Relaxed structures: Mg2ZrTiO6

Biaxial strain was applied to Mg2ZrTiO6 in the (11-20) plane. Positive strain is tensile. The atoms and the rest of the lattice relaxed, so that the only stress is the imposed one.

Mg2ZrTiO6 (R3), relaxed in r2SCAN (VASP):
{"group": "R3", "cell": {"a": 5.175, "c": 13.987}, "sites": [["Mg", "3a", 0, 0, 0.002], ["Mg", "3a", 0, 0, 0.5014], ["O", "9b", 0.0341, 0.6913, 0.7725], ["O", "9b", 0.0398, 0.3695, 0.2762], ["Ti", "3a", 0, 0, 0.712], ["Zr", "3a", 0, 0, 0.2152]]}

Mg2ZrTiO6 (R3), +1% biaxial strain in the (11-20) plane, relaxed in r2SCAN (VASP):
10
Lattice="-4.0837 2.7924 2.5725 -0.5096 5.5698 0.0046 -4.0812 2.7883 -2.5642" pbc="T T T"
O -3.37 4.367 -1.521
O -3.583 7.253 -0.956
O -6.179 5.227 -0.89
Ti -2.492 3.217 -0.003
Mg -4.328 5.55 0.005
Zr -6.803 8.761 0.018
Mg -8.659 11.123 0.018
O -4.453 3.527 0.744
O -2.34 5.166 0.782
O -4.836 6.28 1.873

Mg2ZrTiO6 (R3), +1% biaxial strain in the (11-20) plane, relaxed in PBEsol (VASP):
10
Lattice="-4.076 2.7827 2.5718 -0.5021 5.5599 0.0048 -4.0734 2.7785 -2.5632" pbc="T T T"
Mg -4.567 8.321 -2.553
O -3.351 4.36 -1.517
O -3.559 7.24 -0.959
O -6.172 5.202 -0.897
Ti -2.483 3.207 -0.003
Mg -4.321 5.54 0.005
Zr -6.788 8.742 0.018
O -4.444 3.512 0.733
O -2.337 5.147 0.79
O -4.822 6.259 1.885

Mg2ZrTiO6 (R3), +2% biaxial strain in the (11-20) plane, relaxed in r2SCAN (VASP):
10
Lattice="-4.1253 2.8219 2.5573 -0.5146 5.625 0.0089 -4.1204 2.8141 -2.5411" pbc="T T T"
Mg -4.62 8.407 -2.523
O -3.4 4.413 -1.512
O -6.242 5.274 -0.879
O -3.616 7.331 -0.939
Ti -2.508 3.254 -0.006
Mg -4.374 5.594 0.01
Zr -6.865 8.857 0.035
O -4.502 3.562 0.739
O -2.366 5.213 0.785
O -4.89 6.343 1.868

Mg2ZrTiO6 (R3), +2% biaxial strain in the (11-20) plane, relaxed in PBEsol (VASP):
10
Lattice="-4.1177 2.812 2.5558 -0.507 5.6149 0.0089 -4.1125 2.8042 -2.5391" pbc="T T T"
Mg -4.612 8.396 -2.52
O -3.38 4.407 -1.509
O -6.235 5.25 -0.885
O -3.592 7.318 -0.94
Ti -2.5 3.244 -0.006
Mg -4.366 5.583 0.01
Zr -6.85 8.837 0.035
O -4.493 3.547 0.727
O -2.362 5.194 0.792
O -4.875 6.322 1.88

Mg2ZrTiO6 (R3), +3% biaxial strain in the (11-20) plane, relaxed in r2SCAN (VASP):
10
Lattice="-4.167 2.8512 2.542 -0.5197 5.6801 0.0129 -4.1595 2.84 -2.5181" pbc="T T T"
Mg -4.666 8.483 -2.491
O -3.429 4.461 -1.503
O -6.304 5.322 -0.868
O -3.649 7.41 -0.924
Ti -2.524 3.291 -0.009
Mg -4.421 5.636 0.015
Zr -6.927 8.952 0.052
O -4.553 3.597 0.735
O -2.391 5.262 0.787
O -4.944 6.405 1.862

Mg2ZrTiO6 (R3), +3% biaxial strain in the (11-20) plane, relaxed in PBEsol (VASP):
10
Lattice="-4.1592 2.8414 2.54 -0.512 5.67 0.0132 -4.1516 2.8299 -2.5155" pbc="T T T"
Mg -4.657 8.472 -2.487
O -3.411 4.454 -1.5
O -6.298 5.297 -0.874
O -3.625 7.397 -0.924
Ti -2.514 3.281 -0.009
Mg -4.412 5.624 0.015
Zr -6.911 8.932 0.053
O -4.544 3.581 0.723
O -2.387 5.243 0.793
O -4.929 6.384 1.874

Mg2ZrTiO6 (R3), +3% biaxial strain in the (11-20) plane, other dimensions held, relaxed in r2SCAN (VASP):
10
Lattice="-4.1633 2.8456 2.5876 -0.5197 5.6801 0 -4.1633 2.8456 -2.5876" pbc="T T T"
Mg -4.673 8.505 -2.579
O -3.42 4.473 -1.541
O -3.64 7.417 -0.976
O -6.31 5.323 -0.925
Ti -2.527 3.277 -0.01
Mg -4.41 5.641 0.001
Zr -6.936 8.942 0.016
O -4.558 3.589 0.73
O -2.395 5.26 0.803
O -4.943 6.395 1.893

Mg2ZrTiO6 (R3), +3% biaxial strain in the (11-20) plane, other dimensions held, relaxed in PBEsol (VASP):
10
Lattice="-4.1554 2.8357 2.5874 -0.512 5.67 0 -4.1554 2.8357 -2.5874" pbc="T T T"
Mg -4.665 8.495 -2.579
O -3.401 4.467 -1.538
O -3.615 7.405 -0.979
O -6.303 5.297 -0.933
Ti -2.517 3.266 -0.01
Mg -4.401 5.63 0
Zr -6.92 8.922 0.015
O -4.55 3.574 0.718
O -2.391 5.241 0.812
O -4.928 6.373 1.906
